Relaxed structures from a DFT study of an O vacancy in amorphous In-Ga-Zn oxide (In:Ga:Zn = 1:2:1)

They can include metastable forms and reference structures, such as a clean host or a free molecule. Learned potentials proposed many of the starting structures, and made any amorphous part.

A periodic cell (Ga36In18O98Zn18, charge +2), relaxed in HSE06:
170
Lattice="12.8074 0 0 0 12.8074 0 0 0 12.8074" pbc="T T T"
Zn 2.494 9.649 0.015
O 10.114 0.133 0.186
O 4.087 8.393 0.188
Ga 12.47 8.399 0.234
O 8.561 2.572 0.37
Ga 1.351 5.489 0.437
Zn 5.867 9.387 0.48
O 11.41 9.905 0.539
O 5.548 11.328 0.633
Ga 8.381 12.224 0.574
In 4.71 6.17 0.67
O 6.903 6.512 0.651
O 2.623 1.816 0.781
O 8.524 10.376 0.774
O 0.379 12.539 0.755
Ga 11.102 5.498 0.878
O 5.619 1.61 1.23
O 11.259 7.321 1.264
Zn 11.801 1.125 1.42
O 1.086 9.15 1.377
O 2.72 6.09 1.493
Ga 2.014 0.301 1.608
In 4.149 3.037 1.569
O 12.764 5.025 1.572
O 9.598 4.984 1.802
Ga 9.171 3.173 1.983
In 12.478 10.761 2.039
O 5.302 4.688 2.089
Zn 8.101 6.252 2.057
O 7.819 0.029 2.187
O 6.559 8.908 2.234
Ga 8.23 9.563 2.414
In 5.652 12.547 2.365
In 2.489 7.889 2.498
O 10.702 2.358 2.585
O 3.444 12.537 2.679
O 11.242 12.356 2.828
O 0.749 1.153 2.899
Ga 10.903 7.795 2.992
O 9.046 7.886 2.962
O 3.36 9.607 3.189
O 7.92 2.962 3.292
O 3.17 2.998 3.432
Zn 0.406 5.496 3.396
Zn 9.379 12.586 3.35
O 4.502 7.086 3.466
O 11.535 9.406 3.523
O 0.949 11.401 3.626
Ga 5.498 5.517 3.679
O 8.982 10.6 3.791
Ga 2.768 11.229 3.835
Ga 1.466 2.48 3.926
O 7.341 5.81 3.909
In 5.253 9.067 3.894
O 6.171 11.053 3.935
Ga 12.52 12.72 4.14
Ga 11.355 2.938 4.194
O 0.195 3.767 4.185
O 11.673 6.609 4.213
O 1.639 6.828 4.177
O 5.675 1.079 4.42
Ga 7.436 1.716 4.562
Zn 8.258 4.28 4.719
Zn 8.214 7.327 4.792
O 8.838 0.624 5.044
O 10.187 4.137 5.043
Ga 10.651 10.085 5.001
O 11.856 1.385 5.09
In 4.114 2.418 5.157
O 4.645 4.89 5.219
Zn 3.422 6.524 5.165
O 6.974 8.73 5.221
Ga 7.702 10.481 5.173
O 3.689 11.439 5.386
Zn 5.426 12.17 5.422
O 2.027 1.783 5.544
O 11.633 11.557 5.608
Ga 10.836 5.713 5.679
In 0.354 7.508 5.759
O 7.158 3.087 5.877
O 4.447 8.405 5.912
O 1.369 9.317 5.994
O 9.562 6.948 6.129
O 9.224 9.847 6.194
O 11.617 8.926 6.354
In 10.524 0.612 6.546
O 6.864 11.44 6.502
O 12.347 5.713 6.706
O 1.199 11.993 6.742
Ga 2.935 8.84 6.833
Ga 0.078 10.493 6.77
Ga 1.004 1.008 6.913
O 2.453 7.005 6.929
O 6.858 6.134 7.013
O 4.528 2.696 7.103
In 5.718 4.405 7.068
In 6.205 8.107 7.105
Zn 3.04 11.729 7.131
Ga 9.864 8.462 7.266
Zn 7.743 2.396 7.596
O 9.673 2.262 7.664
O 12.207 1.145 7.766
Ga 7.791 11.981 7.943
O 9.591 12.18 7.958
Zn 2.975 3.159 8.201
O 2.993 10.003 8.236
O 2.08 1.463 8.315
O 1.781 4.652 8.288
O 8.048 8.039 8.299
O 4.59 12.177 8.251
Ga 0.018 5.022 8.392
Ga 2.973 6.042 8.422
Ga 8.034 6.031 8.477
O 7.302 4.029 8.6
O 4.512 5.09 8.681
O 9.829 5.607 8.699
O 0.09 10.114 8.662
O 7.42 0.835 8.768
Zn 10.207 3.695 8.816
O 5.292 8.785 8.793
O 10.359 8.727 9.019
Ga 5.065 10.594 9.087
Zn 9.444 0.97 9.186
O 12.514 6.479 9.407
O 7.028 11.001 9.383
In 3.534 0.673 9.54
O 12.079 3.643 9.515
Ga 1.73 10.428 9.534
Zn 12.618 1.46 9.574
O 2.918 7.082 9.896
In 8.192 9.308 10.026
Ga 11.549 9.878 9.982
O 3.549 2.761 10.138
O 2.116 12.07 10.147
In 10.594 6.857 10.294
Zn 6.629 0.043 10.369
Ga 7.734 3.938 10.422
O 7.726 5.798 10.39
O 9.261 2.984 10.493
In 1.019 7.504 10.541
O 10.721 0.844 10.564
In 4.737 4.393 10.725
In 4.504 8.214 10.79
O 4.452 10.377 10.815
O 9.871 10.603 10.822
O 1.804 9.353 11.001
O 12.409 11.368 11.039
O 4.874 0.359 11.091
O 0.844 1.34 11.174
O 11.896 8.442 11.16
O 6.394 3.221 11.428
Ga 12.08 3.927 11.406
O 5.246 6.297 11.418
O 6.603 8.702 11.432
O 9.066 7.852 11.465
Ga 10.812 12.064 11.525
Ga 7.267 6.975 11.749
Ga 1.078 12.354 11.725
In 2.265 2.716 11.79
O 1.026 4.368 11.802
O 11.039 5.401 11.84
O 7.598 0.39 11.998
Ga 9.901 1.947 11.969
Ga 4.365 11.732 12.107
O 0.856 7.071 12.514
Zn 9.794 9.338 12.512
O 11.433 2.709 12.631
O 3.725 4.196 12.6
Ga 6.841 1.952 12.748
O 2.629 11.69 12.801

A periodic cell (Ga36In18O98Zn18, charge +2), relaxed in r2SCAN:
170
Lattice="12.8074 0 0 0 12.8074 0 0 0 12.8074" pbc="T T T"
O 11.809 10.18 0.026
O 2.693 12.092 0.11
Ga 1.046 5.957 0.194
O 10.273 12.805 0.204
O 4.223 8.127 0.323
O 8.595 2.396 0.363
In 4.674 6.039 0.537
Zn 5.865 9.248 0.524
Ga 8.576 12.081 0.587
O 6.898 6.46 0.661
Ga 10.884 5.711 0.766
O 8.846 10.221 0.784
O 5.124 11.12 0.832
O 0.396 12.764 0.835
O 2.505 2.043 0.875
O 10.789 7.535 1.113
O 5.614 1.461 1.191
O 2.501 6.175 1.296
O 1.447 9.511 1.288
Zn 11.768 1.212 1.43
O 12.582 5.479 1.451
Zn 3.171 10.746 1.521
In 4.227 2.947 1.641
O 9.502 4.988 1.741
Ga 1.975 0.544 1.823
Ga 9.15 3.171 1.944
In 12.416 10.887 1.964
O 5.165 4.725 2.096
Zn 8.056 6.263 2.098
O 7.84 12.61 2.163
O 6.562 9.017 2.297
In 2.661 7.936 2.353
Ga 8.283 9.541 2.421
In 5.676 12.503 2.546
O 10.722 2.439 2.568
O 3.296 12.384 2.763
O 11.252 12.493 2.836
Ga 10.807 7.821 2.917
O 8.941 7.864 3.087
O 0.808 1.27 3.155
O 7.931 2.957 3.282
Zn 0.357 5.722 3.272
O 11.342 9.527 3.259
O 3.324 9.735 3.277
Zn 9.393 12.593 3.376
O 3.295 2.715 3.529
O 4.454 7.171 3.555
O 0.821 11.401 3.586
Ga 5.437 5.522 3.683
O 8.919 10.612 3.832
O 7.271 5.753 3.9
Ga 1.527 2.743 4.019
O 0.179 3.965 3.998
In 5.237 9.112 3.984
Ga 12.541 0.011 4.233
O 5.754 1.065 4.223
Ga 11.382 3.044 4.161
O 11.637 6.734 4.162
O 1.642 6.946 4.213
O 6.045 11.048 4.166
Ga 2.504 11.182 4.307
Ga 7.416 1.712 4.572
Zn 8.257 4.26 4.726
Zn 8.043 7.267 4.83
Ga 10.577 10.089 4.911
O 8.883 0.687 5.026
O 10.186 4.202 5.022
O 4.535 4.874 5.13
Zn 3.289 6.368 5.097
O 11.889 1.571 5.197
In 4 1.682 5.235
Ga 7.637 10.454 5.209
O 6.861 8.665 5.369
O 11.368 11.696 5.492
O 3.536 12.328 5.464
Ga 10.841 5.793 5.625
O 1.694 9.849 5.707
O 1.881 2.375 5.796
In 0.399 7.657 5.835
O 7.163 3.071 5.918
O 9.486 6.938 6.069
O 11.842 9.181 6.06
Zn 5.175 11.498 6.072
O 0.944 12.407 6.082
O 4.5 9.583 6.193
O 9.188 9.777 6.186
Ga 0.09 10.744 6.428
In 10.465 0.652 6.517
O 7.041 11.587 6.513
O 12.34 5.785 6.652
Ga 0.754 1.315 6.81
O 3.777 7.164 6.826
In 5.562 4.313 6.886
O 6.75 6.062 6.931
Ga 2.857 9.035 6.989
O 4.495 2.51 7.085
In 5.832 8.009 7.171
Zn 2.696 12.196 7.231
Ga 9.355 8.315 7.284
O 9.548 2.167 7.678
Zn 7.597 2.341 7.672
O 1.485 7.857 7.693
O 12.111 1.196 7.891
Zn 2.829 3.143 7.978
Ga 7.882 11.855 8.049
O 9.761 11.976 8.046
O 2.175 1.153 8.089
O 1.821 4.838 8.112
O 4.66 12.146 8.226
Ga 3.109 6.209 8.318
O 2.59 10.448 8.307
O 12.585 10.807 8.328
Ga 0.025 5.142 8.35
Ga 7.868 5.842 8.414
O 7.828 7.888 8.401
O 9.707 5.475 8.469
O 4.521 5.036 8.591
Zn 10.284 3.603 8.69
O 7.17 3.988 8.732
O 7.499 0.724 8.83
O 10.248 8.839 8.782
O 4.929 8.808 8.859
Ga 10.81 10.617 8.874
Ga 4.383 10.556 9.106
Zn 9.404 1.009 9.311
O 12.269 6.548 9.406
In 3.756 0.828 9.495
O 12.082 3.76 9.451
O 7.226 10.878 9.459
Ga 1.193 11.021 9.614
Zn 12.509 1.23 9.734
In 1.03 7.724 9.879
O 3.455 2.825 10.01
O 2.946 6.993 10
In 10.338 6.569 10.185
In 8.281 9.267 10.164
O 2.404 12.249 10.32
Zn 6.718 12.522 10.415
O 9.371 2.892 10.467
Ga 7.852 3.852 10.498
In 4.881 4.296 10.536
O 8.031 5.729 10.481
O 10.721 0.7 10.604
O 10.077 10.673 10.609
O 1.221 9.567 10.755
O 12.757 11.935 10.84
In 4.522 8.159 10.896
O 4.35 10.314 10.932
O 5.045 0.354 11.106
O 0.906 1.659 11.159
O 5.42 6.219 11.259
O 6.476 3.098 11.422
Ga 12.081 3.905 11.376
O 9.273 7.88 11.415
O 6.67 8.641 11.509
Ga 11.097 11.825 11.623
Ga 7.24 6.859 11.745
In 2.307 3.008 11.83
O 0.96 4.589 11.761
O 10.91 5.315 11.779
Ga 1.284 12.777 11.867
O 7.652 0.163 12.046
Ga 9.979 1.81 11.986
O 0.513 7.433 12.046
Ga 4.298 11.78 12.058
O 3.959 4.148 12.505
Ga 0.609 9.209 12.473
O 11.47 2.673 12.615
Ga 6.854 1.752 12.702
Zn 10.186 8.996 12.741

A periodic cell (Ga36In18O98Zn18, charge +2), relaxed in HSE06:
170
Lattice="12.8074 0 0 0 12.8074 0 0 0 12.8074" pbc="T T T"
O 11.826 10.184 0.041
O 2.695 12.073 0.1
Ga 1.048 5.97 0.207
O 10.272 12.805 0.19
O 4.249 8.117 0.255
O 8.604 2.398 0.359
In 4.641 6.05 0.537
Zn 5.861 9.235 0.518
Ga 8.577 12.086 0.582
O 6.872 6.439 0.656
Ga 10.885 5.725 0.764
O 8.845 10.228 0.781
O 5.124 11.117 0.84
O 0.409 12.762 0.842
O 2.53 2.031 0.884
O 10.783 7.542 1.114
O 5.624 1.479 1.201
O 2.492 6.233 1.31
O 1.444 9.491 1.303
Zn 11.766 1.207 1.423
O 12.58 5.508 1.459
Zn 3.166 10.74 1.526
In 4.233 2.949 1.655
O 9.497 4.992 1.719
Ga 1.976 0.544 1.831
Ga 9.161 3.177 1.935
In 12.414 10.894 1.969
O 5.115 4.748 2.106
Zn 8.046 6.259 2.085
O 7.839 12.604 2.156
O 6.563 9.02 2.293
In 2.597 7.939 2.44
Ga 8.279 9.552 2.413
In 5.685 12.505 2.544
O 10.734 2.456 2.554
O 3.29 12.376 2.761
O 11.25 12.494 2.832
Ga 10.799 7.832 2.913
O 8.935 7.872 3.071
O 0.811 1.27 3.157
O 7.945 2.951 3.273
Zn 0.333 5.714 3.292
O 11.331 9.536 3.252
O 3.32 9.733 3.286
Zn 9.386 12.589 3.386
O 3.298 2.706 3.537
O 4.434 7.187 3.578
O 0.819 11.41 3.582
Ga 5.425 5.541 3.684
O 8.909 10.613 3.827
O 7.259 5.76 3.895
Ga 1.531 2.731 4.03
O 0.186 3.954 3.998
In 5.237 9.115 3.97
Ga 12.537 0.017 4.229
O 5.762 1.061 4.216
Ga 11.385 3.042 4.153
O 11.619 6.743 4.161
O 1.623 6.951 4.247
O 6.043 11.04 4.162
Ga 2.5 11.189 4.311
Ga 7.418 1.717 4.566
Zn 8.254 4.261 4.708
Zn 8.047 7.284 4.807
Ga 10.584 10.101 4.905
O 8.882 0.694 5.033
O 10.19 4.209 4.999
O 4.547 4.897 5.141
Zn 3.29 6.375 5.13
O 11.876 1.57 5.184
In 4.008 1.677 5.231
Ga 7.634 10.439 5.204
O 6.845 8.658 5.365
O 11.371 11.704 5.489
O 3.545 12.333 5.46
Ga 10.829 5.795 5.616
O 1.71 9.883 5.706
O 1.885 2.362 5.796
O 7.169 3.076 5.907
In 0.375 7.649 5.862
O 11.862 9.197 6.034
O 9.465 6.918 6.072
Zn 5.175 11.475 6.067
O 0.948 12.414 6.082
O 4.492 9.563 6.196
O 9.191 9.748 6.151
Ga 0.099 10.754 6.421
In 10.478 0.664 6.514
O 7.04 11.545 6.524
O 12.319 5.79 6.655
Ga 0.778 1.309 6.827
In 5.569 4.312 6.883
O 3.761 7.161 6.865
O 6.712 6.071 6.983
Ga 2.841 9.039 6.987
O 4.507 2.522 7.053
In 5.821 8.015 7.171
Zn 2.712 12.193 7.229
Ga 9.345 8.31 7.274
O 9.568 2.172 7.675
Zn 7.618 2.347 7.661
O 1.452 7.893 7.677
O 12.129 1.208 7.891
Zn 2.87 3.148 8.008
Ga 7.889 11.85 8.046
O 9.765 11.982 8.024
O 2.204 1.154 8.089
O 1.819 4.843 8.111
O 4.647 12.137 8.239
Ga 3.131 6.178 8.339
O 2.588 10.438 8.312
O 12.584 10.822 8.32
Ga 0.029 5.155 8.352
Ga 7.867 5.854 8.431
O 7.836 7.89 8.398
O 9.703 5.489 8.498
O 4.495 4.958 8.606
Zn 10.283 3.612 8.706
O 7.192 3.988 8.72
O 10.246 8.862 8.747
O 7.508 0.718 8.814
O 4.961 8.819 8.865
Ga 10.809 10.625 8.86
Ga 4.367 10.549 9.111
Zn 9.41 1.006 9.292
O 12.284 6.564 9.403
In 3.74 0.802 9.52
O 12.082 3.79 9.458
O 7.277 10.881 9.473
Ga 1.18 11.012 9.612
Zn 12.512 1.198 9.747
In 1.039 7.736 9.868
O 3.46 2.793 10.047
O 2.949 7.02 9.975
In 8.293 9.245 10.15
In 10.363 6.57 10.19
O 2.388 12.232 10.316
Zn 6.731 12.525 10.411
O 9.36 2.891 10.464
Ga 7.845 3.851 10.487
O 8.011 5.726 10.49
O 10.713 0.703 10.6
In 4.87 4.266 10.566
O 10.1 10.675 10.595
O 1.182 9.566 10.753
O 12.753 11.951 10.838
In 4.537 8.155 10.883
O 4.348 10.303 10.931
O 5.043 0.32 11.099
O 0.93 1.645 11.163
O 5.391 6.193 11.248
O 6.479 3.096 11.422
Ga 12.091 3.918 11.377
O 9.327 7.899 11.377
O 6.693 8.61 11.489
Ga 11.094 11.831 11.611
Ga 7.185 6.824 11.738
O 0.967 4.578 11.8
O 10.925 5.324 11.783
In 2.302 2.997 11.855
Ga 1.288 12.765 11.872
Ga 9.982 1.818 11.974
O 0.532 7.431 12.038
O 7.646 0.171 12.054
Ga 4.303 11.759 12.064
O 3.944 4.151 12.521
Ga 0.61 9.198 12.483
O 11.477 2.669 12.59
Ga 6.864 1.759 12.712
Zn 10.194 9.006 12.731

A periodic cell (Ga36In18O98Zn18), relaxed in r2SCAN:
170
Lattice="12.8074 0 0 0 12.8074 0 0 0 12.8074" pbc="T T T"
O 10.11 0.113 0.205
O 4.062 8.457 0.248
Ga 12.491 8.483 0.179
O 8.569 2.576 0.354
Ga 1.327 5.567 0.448
O 11.428 10.024 0.442
Zn 5.89 9.411 0.462
In 4.682 6.175 0.647
O 6.872 6.524 0.641
Ga 8.374 12.211 0.551
O 8.526 10.358 0.745
O 5.585 11.361 0.665
O 0.381 12.592 0.72
O 2.617 1.902 0.781
Ga 11.062 5.602 0.853
O 5.639 1.65 1.206
O 11.202 7.449 1.165
Zn 11.826 1.247 1.415
O 1.088 9.24 1.356
O 12.716 5.108 1.539
O 2.714 6.133 1.498
Ga 1.989 0.389 1.592
In 4.169 3.062 1.635
O 9.548 5.048 1.72
Ga 9.171 3.23 1.953
Zn 8.078 6.321 2.049
In 12.479 10.836 2.026
O 5.274 4.758 2.123
O 7.844 0.04 2.164
O 6.548 8.942 2.219
Ga 8.228 9.583 2.409
In 5.696 12.61 2.395
In 2.531 8.008 2.502
O 10.692 2.43 2.591
O 3.453 12.66 2.633
O 0.704 1.28 2.827
O 11.251 12.443 2.786
O 9.035 7.926 2.932
Ga 10.895 7.845 2.956
O 7.891 3.018 3.234
O 3.341 9.77 3.333
Zn 9.401 12.638 3.324
Zn 0.338 5.632 3.362
O 3.213 2.906 3.513
O 4.458 7.203 3.521
O 11.527 9.477 3.465
O 0.961 11.54 3.626
Ga 5.5 5.624 3.693
O 8.994 10.645 3.764
Ga 1.431 2.608 3.881
O 7.346 5.879 3.887
In 5.277 9.126 3.911
Ga 2.781 11.433 3.87
O 6.188 11.074 3.969
Ga 12.497 0.039 4.127
O 0.178 3.888 4.143
O 11.552 6.563 4.067
O 1.623 6.911 4.097
Ga 11.323 3.053 4.211
O 5.772 0.998 4.335
Ga 7.458 1.764 4.516
Zn 8.279 4.344 4.662
Zn 8.333 7.287 4.84
O 10.158 4.285 4.928
O 8.838 0.644 5.015
Zn 3.224 6.331 5.036
Ga 10.666 10.175 4.969
O 11.812 1.49 5.091
In 3.924 1.779 5.168
O 4.642 5.036 5.195
O 7.059 8.684 5.164
Ga 7.732 10.463 5.168
O 3.615 12.284 5.349
O 1.798 1.768 5.484
O 11.61 11.686 5.542
Zn 5.5 12.085 5.513
O 7.205 3.125 5.827
Ga 11.048 5.711 5.79
In 0.321 7.472 5.929
O 1.434 9.296 6.033
O 4.664 9.268 6.013
O 9.685 6.967 6.172
O 9.237 9.909 6.188
O 11.614 9.128 6.334
In 10.511 0.609 6.532
O 6.929 11.41 6.542
O 1.192 11.966 6.738
Ga 3.058 8.953 6.801
Ga 0.11 10.481 6.763
Ga 0.931 0.987 6.927
O 4.537 2.64 6.923
In 5.706 4.377 6.909
O 3.099 7.093 6.865
O 6.808 6.186 6.978
O 11.742 4.528 7.062
In 6.194 8.196 7.078
Ga 9.888 8.513 7.241
Zn 3.058 11.908 7.193
O 9.641 2.236 7.613
Zn 7.717 2.388 7.553
O 12.193 1.107 7.84
Ga 7.846 11.989 7.983
O 9.636 12.205 8.031
O 2.33 1.32 8.067
Zn 3.041 3.135 8.075
O 1.872 4.681 8.094
O 3.052 10.117 8.241
O 8.033 8.088 8.274
O 4.681 12.225 8.277
Zn 10.387 3.812 8.36
Ga 0.092 4.84 8.427
Ga 3.116 6.036 8.355
O 7.308 4.033 8.525
Ga 7.96 6.051 8.453
O 4.586 4.989 8.637
O 0.137 10.072 8.671
O 7.411 0.855 8.756
O 9.724 5.615 8.771
O 5.291 8.768 8.851
O 10.385 8.723 8.995
Ga 5.054 10.594 9.07
Zn 9.452 1.086 9.227
O 12.538 6.395 9.32
O 7.041 11.016 9.407
Ga 1.759 10.443 9.532
In 3.577 0.707 9.583
O 12.128 3.536 9.634
Zn 12.468 1.472 9.675
O 2.927 6.998 9.871
Ga 11.556 9.89 9.945
In 8.187 9.312 10.034
O 3.526 2.803 10.066
O 2.145 12.09 10.14
In 10.608 6.835 10.244
Zn 6.624 0.053 10.348
Ga 7.826 3.911 10.322
O 9.295 2.88 10.448
O 7.604 5.775 10.365
In 1.022 7.471 10.469
O 10.754 0.768 10.6
In 4.823 4.403 10.676
In 4.429 8.263 10.804
O 4.497 10.443 10.839
O 9.901 10.573 10.83
O 1.948 9.295 10.948
O 12.47 11.362 11.019
O 0.911 1.377 11.14
O 11.937 8.44 11.104
O 4.905 0.439 11.156
O 6.454 3.203 11.342
O 5.205 6.356 11.402
O 9.063 7.821 11.448
Ga 12.077 3.911 11.457
O 6.595 8.727 11.461
Ga 10.864 11.99 11.606
Ga 7.223 6.972 11.727
Ga 1.107 12.401 11.706
In 2.307 2.794 11.773
O 1.031 4.422 11.826
O 11.042 5.41 11.825
O 7.61 0.39 11.973
Ga 9.899 1.901 11.969
Ga 4.404 11.781 12.142
O 0.893 7.152 12.489
Zn 9.8 9.278 12.525
O 3.825 4.194 12.58
Ga 6.848 1.97 12.702
O 11.438 2.666 12.664
Zn 2.493 9.71 12.801
O 2.649 11.731 12.797

A periodic cell (Ga36In18O98Zn18), relaxed in HSE06:
170
Lattice="12.8074 0 0 0 12.8074 0 0 0 12.8074" pbc="T T T"
O 10.099 0.114 0.167
O 4.082 8.449 0.205
Ga 12.498 8.471 0.188
O 8.572 2.568 0.355
Ga 1.331 5.574 0.456
Zn 5.879 9.411 0.463
O 11.449 10.002 0.459
Ga 8.376 12.213 0.54
In 4.679 6.175 0.638
O 6.868 6.532 0.638
O 8.535 10.363 0.744
O 5.567 11.361 0.658
O 0.394 12.585 0.726
O 2.631 1.895 0.787
Ga 11.072 5.605 0.858
O 5.643 1.659 1.212
O 11.21 7.444 1.175
Zn 11.832 1.245 1.413
O 1.1 9.218 1.368
O 12.724 5.122 1.547
O 2.72 6.173 1.481
Ga 1.992 0.387 1.593
In 4.174 3.062 1.64
O 9.547 5.045 1.699
Ga 9.177 3.231 1.947
Zn 8.082 6.318 2.044
In 12.483 10.831 2.025
O 5.25 4.774 2.125
O 7.838 0.027 2.152
O 6.544 8.957 2.223
Ga 8.223 9.595 2.405
In 5.696 12.607 2.377
In 2.518 8.004 2.539
O 10.701 2.444 2.578
O 3.455 12.636 2.616
O 0.709 1.273 2.826
O 11.248 12.437 2.773
O 9.035 7.938 2.919
Ga 10.893 7.854 2.954
O 7.903 3.018 3.231
O 3.339 9.758 3.347
Zn 9.392 12.632 3.327
Zn 0.326 5.628 3.385
O 3.215 2.883 3.513
O 4.464 7.211 3.538
O 11.516 9.484 3.467
O 0.962 11.541 3.615
Ga 5.506 5.636 3.691
O 8.983 10.646 3.764
Ga 1.433 2.59 3.887
O 7.351 5.882 3.887
In 5.277 9.129 3.915
Ga 2.782 11.429 3.861
O 6.183 11.071 3.956
Ga 12.488 0.033 4.115
O 0.185 3.872 4.138
O 11.529 6.558 4.054
O 1.631 6.896 4.107
Ga 11.326 3.053 4.203
O 5.77 1.006 4.329
Ga 7.454 1.773 4.513
Zn 8.283 4.34 4.659
Zn 8.341 7.311 4.817
O 10.166 4.283 4.924
O 8.841 0.666 5.007
Ga 10.68 10.184 4.979
O 11.803 1.486 5.072
Zn 3.238 6.329 5.052
In 3.926 1.783 5.171
O 4.664 5.041 5.195
O 7.056 8.69 5.172
Ga 7.735 10.459 5.168
O 3.62 12.279 5.338
O 1.805 1.747 5.483
O 11.615 11.698 5.535
Zn 5.513 12.097 5.482
O 7.199 3.131 5.825
Ga 11.041 5.721 5.778
In 0.333 7.464 5.964
O 4.668 9.245 6.019
O 1.444 9.279 6.062
O 9.683 6.976 6.167
O 9.244 9.897 6.175
O 11.623 9.146 6.339
In 10.52 0.626 6.527
O 6.939 11.427 6.524
Ga 3.071 8.931 6.82
Ga 0.125 10.472 6.779
O 1.202 11.956 6.76
Ga 0.95 0.974 6.936
O 4.526 2.659 6.908
In 5.699 4.383 6.918
O 3.114 7.078 6.883
O 6.78 6.193 7.024
O 11.734 4.563 7.07
In 6.202 8.199 7.081
Ga 9.902 8.515 7.238
Zn 3.075 11.87 7.175
O 9.647 2.25 7.606
Zn 7.725 2.402 7.551
O 12.203 1.115 7.824
Ga 7.841 11.995 7.975
O 9.626 12.227 8.003
O 2.319 1.346 8.088
Zn 3.054 3.148 8.106
O 1.867 4.691 8.121
O 3.05 10.102 8.248
O 8.034 8.093 8.281
O 4.667 12.214 8.289
Zn 10.389 3.829 8.356
Ga 0.089 4.86 8.428
Ga 3.116 6.034 8.378
O 7.299 4.036 8.529
Ga 7.954 6.063 8.473
O 7.408 0.855 8.747
O 4.561 4.952 8.659
O 0.134 10.079 8.68
O 9.712 5.624 8.793
O 5.298 8.773 8.842
O 10.392 8.719 8.991
Ga 5.055 10.591 9.08
Zn 9.444 1.099 9.208
O 12.544 6.403 9.341
O 7.049 11.011 9.396
Ga 1.758 10.438 9.533
In 3.553 0.694 9.582
O 12.134 3.553 9.637
Zn 12.476 1.49 9.666
O 2.928 7.042 9.862
In 8.186 9.306 10.028
Ga 11.561 9.879 9.954
O 3.523 2.782 10.1
O 2.133 12.084 10.137
In 10.613 6.84 10.25
Zn 6.618 0.06 10.34
Ga 7.813 3.912 10.321
O 7.598 5.772 10.374
O 9.274 2.881 10.452
In 1.023 7.479 10.474
O 10.747 0.79 10.576
In 4.81 4.38 10.7
In 4.466 8.244 10.795
O 4.488 10.417 10.836
O 9.898 10.572 10.816
O 1.888 9.31 10.959
O 12.451 11.369 11.02
O 4.889 0.408 11.132
O 0.918 1.366 11.141
O 11.923 8.435 11.113
O 6.45 3.204 11.351
O 5.196 6.33 11.403
O 9.065 7.829 11.439
O 6.605 8.714 11.445
Ga 12.085 3.922 11.459
Ga 10.844 12.015 11.556
Ga 7.239 6.971 11.732
Ga 1.101 12.389 11.708
In 2.299 2.78 11.791
O 11.051 5.415 11.831
O 1.036 4.405 11.856
O 7.587 0.386 11.977
Ga 9.9 1.915 11.959
Ga 4.39 11.765 12.13
O 0.881 7.139 12.477
Zn 9.815 9.296 12.515
O 11.441 2.665 12.646
O 3.816 4.187 12.596
Ga 6.853 1.97 12.708
Zn 2.497 9.685 12.796
O 2.643 11.714 12.782
